Relaxed structures from a DFT study of these cases:
- tricarbonyl(trimethylenemethane)ruthenium adsorbed on a full inhibitor layer of ethanol (bound by EtOH → C2H5O* + ½ H2; 6.7 per nm²) on bare TiN(100)
- the reaction Ru(tmm)(CO)3 → Ru(tmm)(CO)2* + CO* (Ru(tmm)(CO)3 = tricarbonyl(trimethylenemethane)ruthenium) at a full inhibitor layer of ethanol (bound by EtOH → C2H5O* + ½ H2; 6.7 per nm²) on bare TiN(100)
- the reaction [C2H5O]* + Ru(tmm)(CO)3 → [C2H5O]Ru(tmm)(CO)2* + CO (Ru(tmm)(CO)3 = tricarbonyl(trimethylenemethane)ruthenium) at a full inhibitor layer of ethanol (bound by EtOH → C2H5O* + ½ H2; 6.7 per nm²) on bare TiN(100)
- tricarbonyl(trimethylenemethane)ruthenium adsorbed on a full inhibitor layer of ethanol (bound by EtOH → C2H5O* + ½ H2; 6.7 per nm²), less one molecule per cell, on bare TiN(100)
- the reaction Ru(tmm)(CO)3 → Ru(tmm)(CO)2* + CO* (Ru(tmm)(CO)3 = tricarbonyl(trimethylenemethane)ruthenium) at a full inhibitor layer of ethanol (bound by EtOH → C2H5O* + ½ H2; 6.7 per nm²), less one molecule per cell, on bare TiN(100)
- the reaction [C2H5O]* + Ru(tmm)(CO)3 → [C2H5O]Ru(tmm)(CO)2* + CO (Ru(tmm)(CO)3 = tricarbonyl(trimethylenemethane)ruthenium) at a full inhibitor layer of ethanol (bound by EtOH → C2H5O* + ½ H2; 6.7 per nm²), less one molecule per cell, on bare TiN(100)

They can include metastable forms and reference structures, such as a clean host or a free molecule. Learned potentials proposed many of the starting structures, and made any amorphous part.

A slab (C29H61N80O14RuTi80), relaxed in r2SCAN+rVV10 with the first 80 atoms held:
265
Lattice="13.3585 0 0 0 13.3585 0 0 0 30" pbc="T T F"
N 0 0 6
N 6.679 0 6
Ti 4.676 0.668 6
Ti 11.355 0.668 6
N 2.672 1.336 6
N 9.351 1.336 6
Ti 0.668 2.004 6
Ti 7.347 2.004 6
N 5.343 2.672 6
N 12.023 2.672 6
Ti 3.34 3.34 6
Ti 10.019 3.34 6
N 1.336 4.008 6
N 8.015 4.008 6
Ti 6.011 4.676 6
Ti 12.691 4.676 6
N 4.008 5.343 6
N 10.687 5.343 6
Ti 2.004 6.011 6
Ti 8.683 6.011 6
N 0 6.679 6
N 6.679 6.679 6
Ti 4.676 7.347 6
Ti 11.355 7.347 6
N 2.672 8.015 6
N 9.351 8.015 6
Ti 0.668 8.683 6
Ti 7.347 8.683 6
N 5.343 9.351 6
N 12.023 9.351 6
Ti 3.34 10.019 6
Ti 10.019 10.019 6
N 1.336 10.687 6
N 8.015 10.687 6
Ti 6.011 11.355 6
Ti 12.691 11.355 6
N 4.008 12.023 6
N 10.687 12.023 6
Ti 2.004 12.691 6
Ti 8.683 12.691 6
Ti 0 0 8.112
Ti 6.679 0 8.112
N 4.676 0.668 8.112
N 11.355 0.668 8.112
Ti 2.672 1.336 8.112
Ti 9.351 1.336 8.112
N 0.668 2.004 8.112
N 7.347 2.004 8.112
Ti 5.343 2.672 8.112
Ti 12.023 2.672 8.112
N 3.34 3.34 8.112
N 10.019 3.34 8.112
Ti 1.336 4.008 8.112
Ti 8.015 4.008 8.112
N 6.011 4.676 8.112
N 12.691 4.676 8.112
Ti 4.008 5.343 8.112
Ti 10.687 5.343 8.112
N 2.004 6.011 8.112
N 8.683 6.011 8.112
Ti 0 6.679 8.112
Ti 6.679 6.679 8.112
N 4.676 7.347 8.112
N 11.355 7.347 8.112
Ti 2.672 8.015 8.112
Ti 9.351 8.015 8.112
N 0.668 8.683 8.112
N 7.347 8.683 8.112
Ti 5.343 9.351 8.112
Ti 12.023 9.351 8.112
N 3.34 10.019 8.112
N 10.019 10.019 8.112
Ti 1.336 10.687 8.112
Ti 8.015 10.687 8.112
N 6.011 11.355 8.112
N 12.691 11.355 8.112
Ti 4.008 12.023 8.112
Ti 10.687 12.023 8.112
N 2.004 12.691 8.112
N 8.683 12.691 8.112
Ti 4.658 0.638 10.224
Ti 0.67 1.993 10.231
Ti 7.36 2 10.233
N 5.345 2.669 10.244
Ti 3.333 3.328 10.228
Ti 10.017 3.358 10.231
N 1.33 4.017 10.236
Ti 12.652 4.648 10.209
Ti 6.017 4.705 10.224
Ti 2.047 6.034 10.211
Ti 8.672 5.965 10.225
N 0.004 6.672 10.226
Ti 4.672 7.316 10.22
Ti 11.346 7.366 10.211
N 9.346 8.01 10.233
Ti 0.671 8.691 10.206
Ti 7.354 8.683 10.229
N 5.349 9.348 10.241
Ti 3.348 10.011 10.213
N 1.335 10.702 10.232
Ti 6.03 11.383 10.223
N 10.684 12.039 10.204
Ti 2.03 12.724 10.223
N 6.679 0.005 10.262
Ti 11.347 0.68 10.266
N 2.671 1.341 10.259
N 9.351 1.329 10.256
N 12.018 2.669 10.263
N 8.01 3.997 10.263
N 4.011 5.333 10.268
N 10.682 5.351 10.264
N 6.683 6.681 10.265
N 2.677 8.019 10.253
N 12.022 9.354 10.256
Ti 10.024 10.052 10.264
N 8.015 10.679 10.263
Ti 12.65 11.346 10.259
N 4.011 12.014 10.267
Ti 8.684 12.653 10.26
N 13.355 13.351 10.25
Ti 5.334 2.668 12.209
Ti 1.337 3.991 12.219
Ti 0.002 6.696 12.185
Ti 9.356 8.039 12.212
Ti 5.35 9.339 12.208
Ti 1.329 10.682 12.205
Ti 0.001 0.04 12.282
N 4.658 0.672 12.308
N 11.359 0.692 12.335
Ti 9.353 1.346 12.284
N 0.675 2.018 12.304
N 7.335 2.008 12.296
N 3.332 3.326 12.317
N 10.018 3.352 12.307
N 6.009 4.656 12.304
N 12.698 4.701 12.284
N 1.989 6.013 12.314
N 8.682 6.011 12.302
N 4.679 7.356 12.312
N 11.373 7.371 12.276
N 0.674 8.683 12.281
N 7.348 8.684 12.314
N 3.336 10.001 12.284
N 10.007 9.96 12.327
N 6.021 11.333 12.303
N 12.73 11.346 12.334
Ti 10.688 11.967 12.332
N 2.001 12.691 12.326
N 8.659 12.686 12.32
Ti 3.994 5.352 12.542
Ti 10.699 5.369 12.537
Ti 2.668 8.021 12.546
Ti 3.995 12.011 12.538
Ti 6.69 13.345 12.533
Ti 2.673 1.329 12.628
Ti 12.012 2.697 12.558
Ti 8.009 3.99 12.61
Ti 6.697 6.663 12.567
Ti 12.058 9.337 12.569
Ti 7.994 10.674 12.664
O 6.627 0.154 14.343
O 10.743 5.708 14.339
O 4.024 11.724 14.344
O 2.638 1.296 14.441
O 12.076 2.806 14.363
O 8.012 3.916 14.407
O 4 5.21 14.362
O 6.702 6.731 14.377
O 2.561 7.992 14.37
O 12.287 9.333 14.393
C 10.648 11.689 14.375
H 0.527 4.863 14.52
O 7.951 10.661 14.464
O 13.305 0.163 14.578
O 9.371 1.417 14.567
H 10.83 7.725 14.699
H 3.861 9.715 14.709
H 5.065 1.36 14.854
H 1.311 3.282 14.893
H 5.485 10.414 14.898
H 6.681 2.086 14.994
H 4.183 3.267 14.96
H 9.26 6.952 15.024
H 0.878 9.622 14.969
C 10.353 6.824 15.101
C 4.412 10.591 15.072
H 13.186 11.042 15.078
C 6.104 1.166 15.157
C 0.603 4.044 15.239
H 5.63 4.288 15.166
H 2.147 6.181 15.18
H 0.802 7.346 15.207
C 13.219 9.956 15.236
C 4.534 4.268 15.252
C 1.894 7.23 15.339
H 4.999 7.285 15.347
H 6.275 8.515 15.263
C 10.019 0.986 15.426
C 6.083 7.443 15.412
C 12.543 0.213 15.452
C 12.592 3.448 15.489
O 10.637 11.462 15.52
H 2.072 12.988 15.482
C 2.648 0.548 15.632
H 9.678 4.021 15.567
C 8.606 4.234 15.635
C 7.771 11.225 15.737
H 3.671 0.228 15.833
H 11.896 4.235 15.797
H 8.488 5.307 15.785
H 6.738 11.565 15.825
H 8.387 12.126 15.823
H 1.001 4.471 16.162
H 12.648 2.717 16.302
C 6.136 0.78 16.623
H 11.851 6.554 16.621
C 10.767 6.682 16.554
C 4.144 10.731 16.559
Ru 11.114 0.099 16.653
H 1.069 1.612 16.676
C 4.103 4.545 16.681
C 2.298 7.65 16.738
C 12.928 9.642 16.691
H 3.082 10.914 16.736
C 2.115 1.333 16.812
H 8.201 2.432 16.778
C 8.009 3.503 16.82
H 3.02 4.476 16.78
C 6.619 7.008 16.764
H 7.439 9.379 16.793
H 9.132 9.89 16.761
C 8.101 10.24 16.837
H 5.525 13.256 16.802
H 7.155 0.556 16.945
H 6.932 3.656 16.89
H 6.484 5.936 16.904
H 7.684 7.229 16.854
H 3.37 7.502 16.877
H 13.033 8.575 16.887
H 2.073 8.7 16.919
H 11.908 9.938 16.936
H 2.695 2.244 16.969
H 4.408 5.54 16.999
H 10.291 5.825 17.033
H 4.712 11.546 17.005
H 10.498 7.585 17.108
H 4.42 9.805 17.07
H 5.748 1.594 17.24
H 0.255 10.186 17.344
H 4.554 3.816 17.361
H 1.77 7.049 17.484
H 6.094 7.529 17.57
H 2.192 0.721 17.715
H 8.463 3.895 17.735
H 7.96 10.716 17.811
C 11.474 1.535 18.206
H 10.754 2.345 18.227
H 12.512 1.83 18.308
C 9.736 13.261 18.434
H 8.977 0.672 18.494
C 12.065 12.594 18.519
H 9.406 12.24 18.587
H 13.112 12.849 18.627
C 11.085 0.243 18.727
H 11.799 11.557 18.683
